Relaxed crystal structures

LaOF (P4/nmm), relaxed in r2SCAN:
{"group": "P4/nmm", "origin": 2, "cell": {"a": 3.982, "c": 6.024}, "sites": [["La", "2c", 0.25, 0.25, 0.2079], ["F", "2c", 0.25, 0.25, 0.6146], ["O", "2a", 0.75, 0.25, 0]]}

YOF (P4/nmm), relaxed in PBE0:
{"group": "P4/nmm", "origin": 2, "cell": {"a": 3.83, "c": 5.455}, "sites": [["Y", "2c", 0.25, 0.25, 0.21], ["F", "2b", 0.75, 0.25, 0.5], ["O", "2a", 0.75, 0.25, 0]]}

BeHF (I-4m2), relaxed in r2SCAN:
{"group": "I-4m2", "cell": {"a": 8.019, "c": 4.072}, "sites": [["Be", "8g", 0.1786, 0.1786, 0], ["H", "8h", 0.1969, 0.6969, 0.25], ["F", "8i", 0.1988, 0, 0.1408]]}

MgClF (P213), relaxed in r2SCAN:
{"group": "P2_13", "cell": {"a": 5.595}, "sites": [["Mg", "4a", 0.0669, 0.0669, 0.0669], ["Cl", "4a", 0.3344, 0.3344, 0.3344], ["F", "4a", 0.6524, 0.6524, 0.6524]]}

ScOF (P213), relaxed in r2SCAN:
{"group": "P2_13", "cell": {"a": 5.163}, "sites": [["Sc", "4a", 0.0237, 0.0237, 0.0237], ["F", "4a", 0.3323, 0.3323, 0.3323], ["O", "4a", 0.6634, 0.6634, 0.6634]]}

BeF2 (I-4m2), relaxed in r2SCAN:
{"group": "I-4m2", "cell": {"a": 8.312, "c": 4.684}, "sites": [["Be", "8g", 0.1753, 0.1753, 0], ["F", "8h", 0.2085, 0.7085, 0.25], ["F", "8i", 0.1983, 0, 0.1054]]}

BeH2 (I-4m2), relaxed in r2SCAN:
{"group": "I-4m2", "cell": {"a": 7.185, "c": 4}, "sites": [["Be", "8g", 0.1752, 0.1752, 0], ["H", "8h", 0.1852, 0.6852, 0.25], ["H", "8i", 0.2013, 0, 0.1635]]}

BeHF (P-4), relaxed in r2SCAN:
{"group": "P-4", "cell": {"a": 4.265, "c": 6.721}, "sites": [["Be", "1a", 0, 0, 0], ["Be", "2g", 0, 0.5, 0.2266], ["Be", "1d", 0.5, 0.5, 0.5], ["H", "4h", 0.1439, 0.2488, 0.1107], ["F", "4h", 0.2511, 0.6485, 0.363]]}
